Relaxed structures: Fm-3m VN(100) on Pm-3m HoRh(110)

6 cells of VN(100) on 3 of HoRh(110), with [011] along [1-11]; the film is strained by +0.8% and −5.0% in the plane and +1.4% along its normal. The learned potential PET-MAD placed the film on the substrate, for up to three pairs of terminations. DFT then relaxed up to 6 Å on each side of the interface, with the rest of the substrate held and the rest of the film rigid, and the same atoms of each slab alone.

The interface (15 Ho, 36 N, 15 Rh and 36 V atoms), relaxed in r2SCAN+rVV10:
102
Lattice="3.3742 4.7719 0 -6.7485 4.7719 0 0 0 35.84" pbc="T T F"
Ho -6.747 4.771 6.625
Ho -3.373 4.771 6.625
Ho 0.002 4.771 6.625
Rh -1.685 2.378 6.892
Rh -5.059 7.15 6.892
Rh -1.685 7.15 6.892
Rh -5.061 4.769 9.03
Rh -1.687 4.769 9.03
Rh 1.688 4.769 9.03
Ho -3.372 2.384 9.115
Ho 0.003 2.384 9.115
Ho -3.372 7.155 9.115
Ho 0 0 11.53
Rh -1.687 2.386 11.53
Rh 1.687 2.386 11.53
Ho -3.374 4.772 11.53
Ho 0 4.772 11.53
Rh -1.687 7.158 11.53
Ho -3.368 2.406 13.908
Ho 0.002 2.388 13.88
Rh -5.074 4.748 13.903
Rh -1.673 4.801 13.901
Rh 1.69 4.777 13.897
Ho -3.381 7.145 13.912
Rh -1.512 2.437 16.2
Rh 1.517 2.351 16.203
Ho -3.371 4.777 16.248
Ho 0.068 4.892 16.308
Ho -3.431 9.434 16.317
Rh -1.684 7.167 16.422
N -1.093 3.297 18.293
N -5.677 6.241 18.325
N -3.376 4.79 18.548
N 2.856 4.072 18.574
N 0.534 5.493 18.567
N -1.702 7.143 18.559
V -0.933 1.37 18.717
V 0.936 3.429 18.75
V -3.776 6.831 18.73
V -3.029 2.743 18.76
V -5.265 4.257 18.823
V -1.468 5.266 18.807
V -1.15 3.175 20.563
V 2.829 4.06 20.58
V -3.328 4.84 20.607
V 0.589 5.547 20.577
V -5.65 6.295 20.561
N -0.855 1.221 20.728
N 0.856 3.553 20.735
N -3.702 6.803 20.726
V -1.731 7.07 20.709
N -3.121 2.793 20.752
N -5.3 4.339 20.768
N -1.366 5.127 20.767
N -1.139 3.136 22.744
N -5.655 6.314 22.744
N -3.308 4.861 22.756
N 0.567 5.586 22.773
N -1.739 7.074 22.775
N -3.895 8.78 22.767
V -0.878 1.16 22.904
V -3.215 2.887 22.882
V 0.869 3.558 22.907
V -5.188 4.283 22.91
V -1.3 5.072 22.927
V -3.773 6.844 22.899
N -0.842 1.193 24.868
V 1.126 1.592 24.868
N -3.092 2.784 24.868
V -1.123 3.182 24.868
N 0.845 3.579 24.868
N -5.341 4.374 24.868
V -3.373 4.773 24.868
N -1.405 5.17 24.868
V 0.564 5.568 24.868
N -3.654 6.76 24.868
V -1.685 7.159 24.868
V -3.935 8.749 24.868
N -1.117 3.178 26.914
N -3.367 4.769 26.914
N 0.57 5.564 26.914
N -5.616 6.36 26.914
N -1.68 7.155 26.914
N -3.929 8.745 26.914
V -0.836 1.191 27.057
V -3.086 2.782 27.057
V 0.851 3.577 27.057
V -5.335 4.372 27.057
V -1.399 5.168 27.057
V -3.648 6.758 27.057
V 1.119 1.584 28.861
V -1.131 3.175 28.861
V 2.806 3.97 28.861
V -3.38 4.766 28.861
V 0.556 5.561 28.861
V -1.693 7.152 28.861
N -0.846 1.188 29.128
N -3.096 2.778 29.128
N 0.841 3.574 29.128
N -5.345 4.369 29.128
N -1.409 5.164 29.128
N -3.658 6.755 29.128

The strained slab of Fm-3m VN(100) alone (36 N and 36 V atoms), relaxed in r2SCAN+rVV10:
72
Lattice="3.3742 4.7719 0 -6.7485 4.7719 0 0 0 24" pbc="T T F"
N 1.242 1.764 6.629
N -1.018 3.368 6.665
N 2.914 4.134 6.707
N -3.247 4.939 6.669
N 0.701 5.74 6.661
N -1.58 7.353 6.659
V -0.712 1.365 6.951
V -2.967 2.969 6.954
V 0.927 3.734 6.96
V -5.244 4.556 6.951
V -1.256 5.397 6.962
V -3.55 6.895 6.961
V 1.21 1.731 8.758
V -0.94 3.307 8.751
V -3.306 5.009 8.752
V 0.557 5.739 8.766
V -1.535 7.22 8.768
V -3.735 9.032 8.778
N -0.784 1.375 8.907
N -2.959 2.987 8.889
N 1.011 3.758 8.906
N -5.186 4.506 8.906
N -1.344 5.259 8.92
N -3.555 6.988 8.909
N 1.198 1.704 10.92
N -0.97 3.356 10.933
N 2.998 4.246 10.928
N -3.26 4.99 10.933
N 0.639 5.715 10.929
N -1.585 7.287 10.929
V -0.829 1.432 11.101
V -2.976 2.974 11.086
V 1.118 3.684 11.082
V -5.115 4.481 11.101
V -1.349 5.248 11.088
V -3.657 7.063 11.082
N -0.726 1.37 13.042
V 1.243 1.769 13.042
N -2.975 2.961 13.042
V -1.006 3.36 13.042
N 0.962 3.756 13.042
V 2.93 4.155 13.042
N -5.225 4.552 13.042
V -3.256 4.95 13.042
N -1.288 5.347 13.042
V 0.681 5.745 13.042
N -3.538 6.938 13.042
V -1.569 7.336 13.042
N 1.249 1.765 15.088
N -1.001 3.356 15.088
N 2.936 4.151 15.088
N -3.25 4.946 15.088
N 0.686 5.742 15.088
N -1.563 7.332 15.088
V -0.72 1.368 15.231
V -2.969 2.959 15.231
V 0.967 3.754 15.231
V -5.219 4.55 15.231
V -1.282 5.345 15.231
V -3.532 6.936 15.231
V 1.235 1.762 17.035
V -1.014 3.352 17.035
V 2.922 4.148 17.035
V -3.264 4.943 17.035
V 0.673 5.738 17.035
V -1.577 7.329 17.035
N -0.73 1.365 17.302
N -2.979 2.956 17.302
N 0.957 3.751 17.302
N -5.229 4.546 17.302
N -1.292 5.342 17.302
N -3.542 6.932 17.302
